Relaxed structures: P63/mmc MoS2(0001) on Pmc21 AlGaN2(100) [wurtzite (11-20)]

10 cells of MoS2(0001) on 3 of AlGaN2(100), with [1-100] along [010]; the film is strained by −1.2% and −3.9% in the plane and +1.7% along its normal. The learned potential PET-MAD placed the film on the substrate, for up to three pairs of terminations. DFT then relaxed up to 6 Å on each side of the interface, with the rest of the substrate held and the rest of the film rigid, and the same atoms of each slab alone.

The interface (36 Al, 36 Ga, 40 Mo, 72 N and 80 S atoms), relaxed in r2SCAN+rVV10:
264
Lattice="0 5.4351 0 -15.2632 0 0 0 0 56" pbc="T T F"
N -14.648 0.947 7.121
N -9.56 0.947 7.121
N -4.472 0.947 7.121
N -12.105 4.485 7.122
N -7.017 4.485 7.122
N -1.93 4.485 7.122
Ga -12.839 0.736 7.301
Ga -7.752 0.736 7.301
Ga -2.664 0.736 7.301
Ga -10.296 4.695 7.301
Ga -5.208 4.695 7.301
Ga -0.12 4.695 7.301
Al -15.259 1.836 8.629
Al -10.171 1.836 8.629
Al -5.084 1.836 8.629
Al -12.718 3.597 8.628
Al -7.631 3.597 8.628
Al -2.543 3.597 8.628
N -12.06 1.845 8.654
N -6.972 1.845 8.654
N -1.884 1.845 8.654
N -14.607 3.588 8.655
N -9.519 3.588 8.655
N -4.431 3.588 8.655
N -14.685 0.953 10.231
N -9.597 0.953 10.231
N -4.509 0.953 10.231
N -12.142 4.481 10.23
N -7.054 4.481 10.23
N -1.966 4.481 10.23
Ga -12.723 0.906 10.254
Ga -7.635 0.906 10.254
Ga -2.547 0.906 10.254
Ga -10.18 4.528 10.255
Ga -5.092 4.528 10.255
Ga -0.004 4.528 10.255
N -12.069 1.85 11.804
Al -10.177 1.818 11.806
N -6.981 1.85 11.804
Al -5.09 1.818 11.806
N -1.894 1.85 11.804
Al -0.002 1.818 11.806
N -14.614 3.585 11.805
Al -12.722 3.617 11.805
N -9.526 3.585 11.805
Al -7.634 3.617 11.805
N -4.438 3.585 11.805
Al -2.546 3.617 11.805
N -14.683 0.944 13.373
Ga -12.722 0.915 13.373
N -9.595 0.944 13.373
Ga -7.634 0.915 13.373
N -4.507 0.944 13.373
Ga -2.546 0.915 13.373
N -12.139 4.491 13.373
Ga -10.178 4.52 13.373
N -7.051 4.491 13.373
Ga -5.09 4.52 13.373
N -1.963 4.491 13.373
Ga -0.002 4.52 13.373
Al -10.176 1.816 14.944
Al -5.088 1.816 14.944
Al 0 1.816 14.944
N -12.064 1.854 14.944
N -6.976 1.854 14.944
N -1.889 1.854 14.944
N -14.608 3.581 14.944
Al -12.72 3.619 14.944
N -9.52 3.581 14.944
Al -7.632 3.619 14.944
N -4.433 3.581 14.944
Al -2.544 3.619 14.944
N -14.683 0.944 16.515
Ga -12.722 0.915 16.515
N -9.595 0.944 16.515
Ga -7.634 0.915 16.515
N -4.507 0.944 16.515
Ga -2.546 0.915 16.515
N -12.139 4.491 16.515
Ga -10.178 4.52 16.515
N -7.051 4.491 16.515
Ga -5.09 4.52 16.515
N -1.963 4.491 16.515
Ga -0.002 4.52 16.515
Al -10.176 1.816 18.086
Al -5.088 1.816 18.086
Al 0 1.816 18.086
N -12.064 1.854 18.086
N -6.976 1.854 18.086
N -1.889 1.854 18.086
N -14.608 3.581 18.086
Al -12.72 3.619 18.086
N -9.52 3.581 18.086
Al -7.632 3.619 18.086
N -4.433 3.581 18.086
Al -2.544 3.619 18.086
N -9.587 0.936 19.646
N -1.956 4.498 19.646
N -14.678 0.94 19.651
Ga -12.72 0.916 19.653
Ga -7.629 0.913 19.656
N -4.503 0.937 19.653
Ga -2.546 0.915 19.653
Ga -15.261 4.52 19.655
N -12.134 4.497 19.653
Ga -10.176 4.519 19.654
N -7.046 4.493 19.653
Ga -5.089 4.517 19.655
N -12.065 1.848 21.217
Al -10.174 1.817 21.198
N -6.979 1.841 21.228
Al -5.086 1.813 21.217
N -1.893 1.845 21.219
Al 0.001 1.821 21.208
N -14.61 3.591 21.225
Al -12.716 3.618 21.216
N -9.524 3.587 21.22
Al -7.631 3.612 21.212
N -4.434 3.584 21.219
Al -2.543 3.615 21.197
N -14.667 0.936 22.789
Ga -12.716 0.911 22.823
N -9.58 0.929 22.782
Ga -7.623 0.899 22.837
N -4.492 0.925 22.805
Ga -2.536 0.901 22.826
Ga -15.256 4.532 22.832
N -12.122 4.506 22.804
Ga -10.166 4.529 22.828
N -7.035 4.494 22.795
Ga -5.084 4.519 22.827
N -1.949 4.501 22.781
Al -10.268 1.978 24.141
Al -2.635 3.451 24.14
Al -5.173 1.938 24.214
Al -0.058 1.97 24.185
Al -12.805 3.491 24.209
Al -7.688 3.46 24.195
N -12.04 1.867 24.323
N -1.837 1.856 24.324
N -14.58 3.596 24.343
N -9.468 3.571 24.328
N -4.407 3.562 24.328
N -6.948 1.831 24.354
S -6.776 4.066 27.05
S -14.408 1.341 27.066
S -11.295 1.345 27.146
S -8.326 1.343 27.104
S -5.193 1.342 27.07
S -12.83 4.06 27.08
S -3.662 4.081 27.138
S -0.683 4.07 27.11
S -2.187 1.346 27.16
S -9.825 4.094 27.158
Mo -6.759 0.441 28.642
Mo -5.227 3.157 28.649
Mo -12.86 0.437 28.668
Mo -9.805 0.434 28.749
Mo -3.699 0.434 28.72
Mo -0.655 0.433 28.701
Mo -2.174 3.147 28.732
Mo -14.39 3.152 28.652
Mo -11.329 3.151 28.714
Mo -8.288 3.154 28.681
S -14.379 1.36 30.248
S -5.251 1.364 30.245
S -6.747 4.079 30.23
S -11.356 1.345 30.296
S -2.172 1.336 30.309
S -8.25 1.356 30.274
S -9.797 4.049 30.306
S -12.877 4.073 30.253
S -3.726 4.055 30.286
S -0.627 4.061 30.278
S -12.86 0.421 33.385
S -9.808 0.421 33.385
S -6.755 0.421 33.385
S -3.702 0.421 33.385
S -0.65 0.421 33.385
S -14.387 3.138 33.385
S -11.334 3.138 33.385
S -8.281 3.138 33.385
S -5.229 3.138 33.385
S -2.176 3.138 33.385
Mo -14.387 1.334 34.965
Mo -11.334 1.334 34.965
Mo -8.281 1.334 34.965
Mo -5.229 1.334 34.965
Mo -2.176 1.334 34.965
Mo -12.86 4.051 34.965
Mo -9.808 4.051 34.965
Mo -6.755 4.051 34.965
Mo -3.702 4.051 34.965
Mo -0.65 4.051 34.965
S -12.86 0.421 36.544
S -9.807 0.421 36.544
S -6.755 0.421 36.544
S -3.702 0.421 36.544
S -0.649 0.421 36.544
S -14.386 3.138 36.544
S -11.334 3.138 36.544
S -8.281 3.138 36.544
S -5.228 3.138 36.544
S -2.176 3.138 36.544
S -14.386 1.326 39.691
S -11.333 1.326 39.691
S -8.281 1.326 39.691
S -5.228 1.326 39.691
S -2.175 1.326 39.691
S -12.86 4.044 39.691
S -9.807 4.044 39.691
S -6.754 4.044 39.691
S -3.702 4.044 39.691
S -0.649 4.044 39.691
Mo -12.86 0.413 41.27
Mo -9.807 0.413 41.27
Mo -6.755 0.413 41.27
Mo -3.702 0.413 41.27
Mo -0.649 0.413 41.27
Mo -14.386 3.13 41.27
Mo -11.334 3.13 41.27
Mo -8.281 3.13 41.27
Mo -5.228 3.13 41.27
Mo -2.176 3.13 41.27
S -14.386 1.327 42.85
S -11.333 1.327 42.85
S -8.28 1.327 42.85
S -5.228 1.327 42.85
S -2.175 1.327 42.85
S -12.86 4.044 42.85
S -9.807 4.044 42.85
S -6.754 4.044 42.85
S -3.702 4.044 42.85
S -0.649 4.044 42.85
S -12.872 0.408 45.892
S -9.819 0.408 45.892
S -6.766 0.408 45.892
S -3.714 0.408 45.892
S -0.661 0.408 45.892
S -14.398 3.125 45.892
S -11.345 3.125 45.892
S -8.293 3.125 45.892
S -5.24 3.125 45.892
S -2.187 3.125 45.892
Mo -14.398 1.321 47.471
Mo -11.345 1.321 47.471
Mo -8.293 1.321 47.471
Mo -5.24 1.321 47.471
Mo -2.188 1.321 47.471
Mo -12.872 4.038 47.471
Mo -9.819 4.038 47.471
Mo -6.766 4.038 47.471
Mo -3.714 4.038 47.471
Mo -0.661 4.038 47.471
S -12.87 0.409 49.051
S -9.818 0.409 49.051
S -6.765 0.409 49.051
S -3.712 0.409 49.051
S -0.66 0.409 49.051
S -14.397 3.126 49.051
S -11.344 3.126 49.051
S -8.291 3.126 49.051
S -5.239 3.126 49.051
S -2.186 3.126 49.051

The strained slab of P63/mmc MoS2(0001) alone (40 Mo and 80 S atoms), relaxed in r2SCAN+rVV10:
120
Lattice="0 5.4351 0 -15.2632 0 0 0 0 35.84" pbc="T T F"
S -14.379 1.341 6.987
S -11.326 1.342 6.986
S -8.272 1.342 6.986
S -5.219 1.342 6.987
S -2.167 1.342 6.988
S -12.852 4.059 6.987
S -9.799 4.059 6.986
S -6.746 4.06 6.987
S -3.693 4.06 6.987
S -0.641 4.059 6.987
Mo -12.853 0.428 8.566
Mo -9.8 0.427 8.566
Mo -6.747 0.428 8.566
Mo -3.695 0.428 8.567
Mo -0.642 0.427 8.567
Mo -14.38 3.145 8.566
Mo -11.326 3.145 8.566
Mo -8.274 3.145 8.566
Mo -5.221 3.145 8.567
Mo -2.168 3.145 8.567
S -14.378 1.343 10.146
S -11.326 1.344 10.145
S -8.273 1.343 10.145
S -5.221 1.344 10.146
S -2.168 1.344 10.147
S -12.852 4.062 10.145
S -9.8 4.062 10.145
S -6.747 4.062 10.146
S -3.694 4.061 10.146
S -0.641 4.061 10.146
S -12.858 0.421 13.188
S -9.806 0.421 13.188
S -6.753 0.421 13.188
S -3.7 0.421 13.188
S -0.648 0.421 13.188
S -14.385 3.138 13.188
S -11.332 3.138 13.188
S -8.28 3.138 13.188
S -5.227 3.138 13.188
S -2.174 3.138 13.188
Mo -14.385 1.334 14.768
Mo -11.332 1.334 14.768
Mo -8.28 1.334 14.768
Mo -5.227 1.334 14.768
Mo -2.174 1.334 14.768
Mo -12.859 4.051 14.768
Mo -9.806 4.051 14.768
Mo -6.753 4.051 14.768
Mo -3.701 4.051 14.768
Mo -0.648 4.051 14.768
S -12.858 0.421 16.347
S -9.806 0.421 16.347
S -6.753 0.421 16.347
S -3.7 0.421 16.347
S -0.648 0.421 16.347
S -14.384 3.139 16.347
S -11.332 3.139 16.347
S -8.279 3.139 16.347
S -5.227 3.139 16.347
S -2.174 3.139 16.347
S -14.384 1.327 19.493
S -11.332 1.327 19.493
S -8.279 1.327 19.493
S -5.226 1.327 19.493
S -2.174 1.327 19.493
S -12.858 4.044 19.493
S -9.805 4.044 19.493
S -6.753 4.044 19.493
S -3.7 4.044 19.493
S -0.647 4.044 19.493
Mo -12.858 0.413 21.073
Mo -9.806 0.413 21.073
Mo -6.753 0.413 21.073
Mo -3.7 0.413 21.073
Mo -0.648 0.413 21.073
Mo -14.384 3.13 21.073
Mo -11.332 3.13 21.073
Mo -8.279 3.13 21.073
Mo -5.226 3.13 21.073
Mo -2.174 3.13 21.073
S -14.384 1.327 22.652
S -11.331 1.327 22.652
S -8.279 1.327 22.652
S -5.226 1.327 22.652
S -2.173 1.327 22.652
S -12.858 4.045 22.652
S -9.805 4.045 22.652
S -6.752 4.045 22.652
S -3.7 4.045 22.652
S -0.647 4.045 22.652
S -12.87 0.408 25.694
S -9.817 0.408 25.694
S -6.764 0.408 25.694
S -3.712 0.408 25.694
S -0.659 0.408 25.694
S -14.396 3.126 25.694
S -11.343 3.126 25.694
S -8.291 3.126 25.694
S -5.238 3.126 25.694
S -2.186 3.126 25.694
Mo -14.396 1.321 27.274
Mo -11.344 1.321 27.274
Mo -8.291 1.321 27.274
Mo -5.238 1.321 27.274
Mo -2.186 1.321 27.274
Mo -12.87 4.038 27.274
Mo -9.817 4.038 27.274
Mo -6.765 4.038 27.274
Mo -3.712 4.038 27.274
Mo -0.659 4.038 27.274
S -12.869 0.409 28.854
S -9.816 0.409 28.854
S -6.763 0.409 28.854
S -3.711 0.409 28.854
S -0.658 0.409 28.854
S -14.395 3.127 28.854
S -11.342 3.127 28.854
S -8.29 3.127 28.854
S -5.237 3.127 28.854
S -2.184 3.127 28.854

The interface (36 Al, 36 Ga, 40 Mo, 72 N and 80 S atoms), relaxed in r2SCAN+rVV10:
264
Lattice="0 5.4351 0 -15.2632 0 0 0 0 56" pbc="T T F"
N -12.029 1.844 7.023
N -6.941 1.844 7.023
N -1.853 1.844 7.023
N -14.574 3.591 7.023
N -9.486 3.591 7.023
N -4.398 3.591 7.023
Al -10.269 1.993 7.235
Al -5.181 1.993 7.235
Al -0.094 1.993 7.235
Al -12.814 3.441 7.238
Al -7.726 3.441 7.238
Al -2.639 3.441 7.238
Ga -12.71 0.9 8.539
Ga -7.622 0.9 8.539
Ga -2.534 0.9 8.539
Ga -15.253 4.534 8.541
Ga -10.166 4.534 8.541
Ga -5.078 4.534 8.541
N -14.666 0.937 8.591
N -9.578 0.937 8.591
N -4.49 0.937 8.591
N -12.123 4.497 8.593
N -7.035 4.497 8.593
N -1.947 4.497 8.593
Al -15.261 1.819 10.182
N -12.069 1.841 10.157
Al -10.173 1.819 10.182
N -6.981 1.841 10.157
Al -5.085 1.819 10.182
N -1.893 1.841 10.157
N -14.613 3.593 10.157
Al -12.718 3.615 10.182
N -9.526 3.593 10.157
Al -7.63 3.615 10.182
N -4.438 3.593 10.157
Al -2.542 3.615 10.182
N -14.675 0.94 11.735
Ga -12.716 0.913 11.731
N -9.587 0.94 11.735
Ga -7.629 0.913 11.731
N -4.5 0.94 11.735
Ga -2.541 0.913 11.731
Ga -15.26 4.521 11.731
N -12.131 4.494 11.735
Ga -10.172 4.521 11.731
N -7.043 4.494 11.735
Ga -5.084 4.521 11.731
N -1.956 4.494 11.735
Al -10.176 1.816 13.3
Al -5.088 1.816 13.3
Al 0 1.816 13.3
N -12.064 1.854 13.3
N -6.976 1.854 13.3
N -1.889 1.854 13.3
N -14.608 3.581 13.3
Al -12.72 3.619 13.3
N -9.52 3.581 13.3
Al -7.632 3.619 13.3
N -4.433 3.581 13.3
Al -2.544 3.619 13.3
N -14.683 0.944 14.87
Ga -12.722 0.915 14.87
N -9.595 0.944 14.87
Ga -7.634 0.915 14.87
N -4.507 0.944 14.87
Ga -2.546 0.915 14.87
N -12.139 4.491 14.87
Ga -10.178 4.52 14.87
N -7.051 4.491 14.87
Ga -5.09 4.52 14.87
N -1.963 4.491 14.87
Ga -0.002 4.52 14.87
Al -10.176 1.816 16.441
Al -5.088 1.816 16.441
Al 0 1.816 16.441
N -12.064 1.854 16.441
N -6.976 1.854 16.441
N -1.889 1.854 16.441
N -14.608 3.581 16.441
Al -12.72 3.619 16.441
N -9.52 3.581 16.441
Al -7.632 3.619 16.441
N -4.433 3.581 16.441
Al -2.544 3.619 16.441
N -14.683 0.944 18.012
Ga -12.722 0.915 18.012
N -9.595 0.944 18.012
Ga -7.634 0.915 18.012
N -4.507 0.944 18.012
Ga -2.546 0.915 18.012
N -12.139 4.491 18.012
Ga -10.178 4.52 18.012
N -7.051 4.491 18.012
Ga -5.09 4.52 18.012
N -1.963 4.491 18.012
Ga -0.002 4.52 18.012
Al -15.262 1.818 19.583
Al -10.176 1.817 19.582
N -6.979 1.849 19.583
Al -5.088 1.817 19.583
N -12.067 1.851 19.584
N -1.89 1.852 19.579
N -14.61 3.586 19.582
Al -12.719 3.619 19.582
N -9.521 3.584 19.581
Al -7.63 3.617 19.583
N -4.436 3.585 19.585
Al -2.546 3.618 19.581
Ga -12.722 0.911 21.148
N -9.595 0.948 21.147
Ga -7.636 0.907 21.142
N -4.507 0.948 21.147
Ga -2.549 0.909 21.134
N -14.681 0.951 21.149
N -12.137 4.489 21.145
Ga -10.18 4.526 21.139
N -7.051 4.485 21.149
Ga -5.092 4.525 21.15
N -1.964 4.488 21.142
Ga -0.005 4.53 21.14
N -12.051 1.862 22.739
N -6.965 1.855 22.732
N -1.876 1.858 22.724
N -14.597 3.583 22.729
Al -12.715 3.614 22.748
N -9.508 3.578 22.732
N -4.419 3.578 22.742
Al -2.535 3.608 22.745
Al -15.254 1.832 22.752
Al -10.166 1.827 22.752
Al -5.081 1.825 22.752
Al -7.623 3.607 22.755
Ga -12.817 0.789 24.138
Ga -7.715 0.763 24.117
Ga -2.647 0.766 24.091
Ga -10.284 4.67 24.099
Ga -5.18 4.656 24.143
Ga -0.08 4.677 24.115
N -9.541 0.92 24.239
N -4.466 0.925 24.242
N -12.106 4.516 24.238
N -7.004 4.497 24.25
N -1.905 4.513 24.227
N -14.64 0.945 24.25
S -12.716 1.597 27.133
S -6.643 1.6 27.128
S -14.276 4.31 27.135
S -5.084 4.311 27.144
S -9.685 1.628 27.195
S -3.55 1.614 27.177
S -0.547 1.609 27.162
S -11.175 4.32 27.188
S -8.183 4.318 27.172
S -2.055 4.323 27.205
Mo -14.263 0.69 28.714
Mo -8.158 0.691 28.747
Mo -5.101 0.692 28.718
Mo -12.732 3.407 28.722
Mo -6.632 3.408 28.722
Mo -11.203 0.692 28.753
Mo -2.047 0.689 28.774
Mo -9.678 3.408 28.788
Mo -3.573 3.406 28.764
Mo -0.526 3.405 28.755
S -12.745 1.609 30.306
S -6.621 1.609 30.305
S -3.591 1.597 30.336
S -0.505 1.599 30.331
S -14.251 4.329 30.307
S -11.226 4.322 30.338
S -8.135 4.325 30.336
S -5.114 4.331 30.311
S -9.679 1.593 30.351
S -2.046 4.314 30.353
S -14.259 0.679 33.447
S -11.207 0.679 33.447
S -8.154 0.679 33.447
S -5.102 0.679 33.447
S -2.049 0.679 33.447
S -12.733 3.397 33.447
S -9.681 3.397 33.447
S -6.628 3.397 33.447
S -3.575 3.397 33.447
S -0.523 3.397 33.447
Mo -12.733 1.592 35.027
Mo -9.681 1.592 35.027
Mo -6.628 1.592 35.027
Mo -3.575 1.592 35.027
Mo -0.523 1.592 35.027
Mo -14.26 4.31 35.027
Mo -11.207 4.31 35.027
Mo -8.154 4.31 35.027
Mo -5.102 4.31 35.027
Mo -2.049 4.31 35.027
S -14.259 0.679 36.607
S -11.207 0.679 36.607
S -8.154 0.679 36.607
S -5.101 0.679 36.607
S -2.049 0.679 36.607
S -12.733 3.397 36.607
S -9.68 3.397 36.607
S -6.628 3.397 36.607
S -3.575 3.397 36.607
S -0.522 3.397 36.607
S -12.733 1.585 39.753
S -9.68 1.585 39.753
S -6.627 1.585 39.753
S -3.575 1.585 39.753
S -0.522 1.585 39.753
S -14.259 4.302 39.753
S -11.206 4.302 39.753
S -8.154 4.302 39.753
S -5.101 4.302 39.753
S -2.048 4.302 39.753
Mo -14.259 0.671 41.332
Mo -11.207 0.671 41.332
Mo -8.154 0.671 41.332
Mo -5.101 0.671 41.332
Mo -2.049 0.671 41.332
Mo -12.733 3.388 41.332
Mo -9.68 3.388 41.332
Mo -6.628 3.388 41.332
Mo -3.575 3.388 41.332
Mo -0.522 3.388 41.332
S -12.732 1.585 42.912
S -9.68 1.585 42.912
S -6.627 1.585 42.912
S -3.575 1.585 42.912
S -0.522 1.585 42.912
S -14.259 4.303 42.912
S -11.206 4.303 42.912
S -8.153 4.303 42.912
S -5.101 4.303 42.912
S -2.048 4.303 42.912
S -14.271 0.666 45.954
S -11.218 0.666 45.954
S -8.165 0.666 45.954
S -5.113 0.666 45.954
S -2.06 0.666 45.954
S -12.745 3.384 45.954
S -9.692 3.384 45.954
S -6.639 3.384 45.954
S -3.587 3.384 45.954
S -0.534 3.384 45.954
Mo -12.745 1.579 47.533
Mo -9.692 1.579 47.533
Mo -6.639 1.579 47.533
Mo -3.587 1.579 47.533
Mo -0.534 1.579 47.533
Mo -14.271 4.296 47.533
Mo -11.218 4.296 47.533
Mo -8.166 4.296 47.533
Mo -5.113 4.296 47.533
Mo -2.06 4.296 47.533
S -14.27 0.667 49.113
S -11.217 0.667 49.113
S -8.164 0.667 49.113
S -5.112 0.667 49.113
S -2.059 0.667 49.113
S -12.743 3.385 49.113
S -9.691 3.385 49.113
S -6.638 3.385 49.113
S -3.585 3.385 49.113
S -0.533 3.385 49.113
